Relaxed structures: CaRhNiSi2

A uniaxial stress strained CaRhNiSi2 along [110]. Positive strain is tensile. The atoms and the rest of the lattice relaxed, so that the only stress is the imposed one.

CaRhNiSi2 (I-4m2), relaxed in AM05 (VASP):
{"group": "I-4m2", "cell": {"a": 3.954, "c": 9.945}, "sites": [["Ca", "2a", 0, 0, 0], ["Ni", "2c", 0, 0.5, 0.25], ["Rh", "2d", 0, 0.5, 0.75], ["Si", "4e", 0, 0, 0.3757]]}

CaRhNiSi2 (I-4m2), relaxed in vdW-DF3-opt2 (Quantum ESPRESSO):
{"group": "I-4m2", "cell": {"a": 3.987, "c": 9.96}, "sites": [["Ca", "2a", 0, 0, 0], ["Ni", "2c", 0, 0.5, 0.25], ["Rh", "2d", 0, 0.5, 0.75], ["Si", "4e", 0, 0, 0.3757]]}

CaRhNiSi2 (I-4m2), relaxed in HSEsol (our DFT code):
{"group": "I-4m2", "cell": {"a": 3.931, "c": 9.94}, "sites": [["Ca", "2a", 0, 0, 0], ["Ni", "2c", 0, 0.5, 0.25], ["Rh", "2d", 0, 0.5, 0.75], ["Si", "4e", 0, 0, 0.3751]]}

CaRhNiSi2 (I-4m2), relaxed in HSE06 (our DFT code):
{"group": "I-4m2", "cell": {"a": 3.975, "c": 9.961}, "sites": [["Ca", "2a", 0, 0, 0], ["Ni", "2c", 0, 0.5, 0.25], ["Rh", "2d", 0, 0.5, 0.75], ["Si", "4e", 0, 0, 0.3747]]}

CaRhNiSi2 (I-4m2), -1.2% uniaxial strain along [110], relaxed in r2SCAN (our DFT code):
{"group": "F222", "cell": {"a": 5.57, "b": 5.649, "c": 10.019}, "sites": [["Ca", "4a", 0, 0, 0], ["Ni", "4c", 0.25, 0.25, 0.25], ["Rh", "4d", 0.25, 0.25, 0.75], ["Si", "8g", 0, 0, 0.375]]}

CaRhNiSi2 (I-4m2), -1.2% uniaxial strain along [110], relaxed in PBEsol (our DFT code):
{"group": "F222", "cell": {"a": 5.528, "b": 5.607, "c": 9.996}, "sites": [["Ca", "4a", 0, 0, 0], ["Ni", "4c", 0.25, 0.25, 0.25], ["Rh", "4d", 0.25, 0.25, 0.75], ["Si", "8g", 0, 0, 0.3761]]}

CaRhNiSi2 (I-4m2), +1.2% uniaxial strain along [110], relaxed in r2SCAN (our DFT code):
{"group": "F222", "cell": {"a": 5.625, "b": 5.705, "c": 9.926}, "sites": [["Ca", "4a", 0, 0, 0], ["Ni", "4d", 0.25, 0.25, 0.75], ["Rh", "4c", 0.25, 0.25, 0.25], ["Si", "8g", 0, 0, 0.374]]}

CaRhNiSi2 (I-4m2), +1.2% uniaxial strain along [110], relaxed in PBEsol (our DFT code):
{"group": "F222", "cell": {"a": 5.584, "b": 5.663, "c": 9.901}, "sites": [["Ca", "4a", 0, 0, 0], ["Ni", "4d", 0.25, 0.25, 0.75], ["Rh", "4c", 0.25, 0.25, 0.25], ["Si", "8g", 0, 0, 0.3751]]}

CaRhNiSi2 (I-4m2), +2.4% uniaxial strain along [110], relaxed in r2SCAN (our DFT code):
{"group": "F222", "cell": {"a": 5.61, "b": 5.773, "c": 9.882}, "sites": [["Ca", "4a", 0, 0, 0], ["Ni", "4d", 0.25, 0.25, 0.75], ["Rh", "4c", 0.25, 0.25, 0.25], ["Si", "8g", 0, 0, 0.3733]]}

CaRhNiSi2 (I-4m2), +2.4% uniaxial strain along [110], relaxed in PBEsol (our DFT code):
{"group": "F222", "cell": {"a": 5.571, "b": 5.73, "c": 9.854}, "sites": [["Ca", "4a", 0, 0, 0], ["Ni", "4d", 0.25, 0.25, 0.75], ["Rh", "4c", 0.25, 0.25, 0.25], ["Si", "8g", 0, 0, 0.3744]]}

CaRhNiSi2 (I-4m2), +2.4% uniaxial strain along [110], relaxed in AM05 (VASP):
{"group": "F222", "cell": {"a": 5.57, "b": 5.727, "c": 9.847}, "sites": [["Ca", "4a", 0, 0, 0], ["Ni", "4d", 0.25, 0.25, 0.75], ["Rh", "4c", 0.25, 0.25, 0.25], ["Si", "8g", 0, 0, 0.3744]]}

CaRhNiSi2 (I-4m2), +2.4% uniaxial strain along [110], relaxed in vdW-DF3-opt2 (Quantum ESPRESSO):
{"group": "F222", "cell": {"a": 5.612, "b": 5.774, "c": 9.866}, "sites": [["Ca", "4a", 0, 0, 0], ["Ni", "4d", 0.25, 0.25, 0.75], ["Rh", "4c", 0.25, 0.25, 0.25], ["Si", "8g", 0, 0, 0.3745]]}

CaRhNiSi2 (I-4m2), +2.4% uniaxial strain along [110], relaxed in HSEsol (our DFT code):
{"group": "F222", "cell": {"a": 5.565, "b": 5.693, "c": 9.79}, "sites": [["Ca", "4a", 0, 0, 0], ["Ni", "4d", 0.25, 0.25, 0.75], ["Rh", "4c", 0.25, 0.25, 0.25], ["Si", "8g", 0, 0, 0.3733]]}

CaRhNiSi2 (I-4m2), +2.4% uniaxial strain along [110], relaxed in HSE06 (our DFT code):
{"group": "F222", "cell": {"a": 5.618, "b": 5.756, "c": 9.827}, "sites": [["Ca", "4a", 0, 0, 0], ["Ni", "4d", 0.25, 0.25, 0.75], ["Rh", "4c", 0.25, 0.25, 0.25], ["Si", "8g", 0, 0, 0.3726]]}

CaRhNiSi2 (I-4m2), +2.4% uniaxial strain along [110], other dimensions held, relaxed in r2SCAN (our DFT code):
{"group": "F222", "cell": {"a": 5.637, "b": 5.773, "c": 9.973}, "sites": [["Ca", "4a", 0, 0, 0], ["Ni", "4d", 0.25, 0.25, 0.75], ["Rh", "4c", 0.25, 0.25, 0.25], ["Si", "8g", 0, 0, 0.3728]]}

CaRhNiSi2 (I-4m2), +2.4% uniaxial strain along [110], other dimensions held, relaxed in PBEsol (our DFT code):
{"group": "F222", "cell": {"a": 5.596, "b": 5.73, "c": 9.947}, "sites": [["Ca", "4a", 0, 0, 0], ["Ni", "4d", 0.25, 0.25, 0.75], ["Rh", "4c", 0.25, 0.25, 0.25], ["Si", "8g", 0, 0, 0.374]]}

CaRhNiSi2 (I-4m2), +2.4% uniaxial strain along [110], other dimensions held, relaxed in HSEsol (our DFT code):
{"group": "F222", "cell": {"a": 5.56, "b": 5.693, "c": 9.941}, "sites": [["Ca", "4a", 0, 0, 0], ["Ni", "4d", 0.25, 0.25, 0.75], ["Rh", "4c", 0.25, 0.25, 0.25], ["Si", "8g", 0, 0, 0.3731]]}

CaRhNiSi2 (I-4m2), +2.4% uniaxial strain along [110], other dimensions held, relaxed in HSE06 (our DFT code):
{"group": "F222", "cell": {"a": 5.621, "b": 5.756, "c": 9.96}, "sites": [["Ca", "4a", 0, 0, 0], ["Ni", "4d", 0.25, 0.25, 0.75], ["Rh", "4c", 0.25, 0.25, 0.25], ["Si", "8g", 0, 0, 0.3724]]}
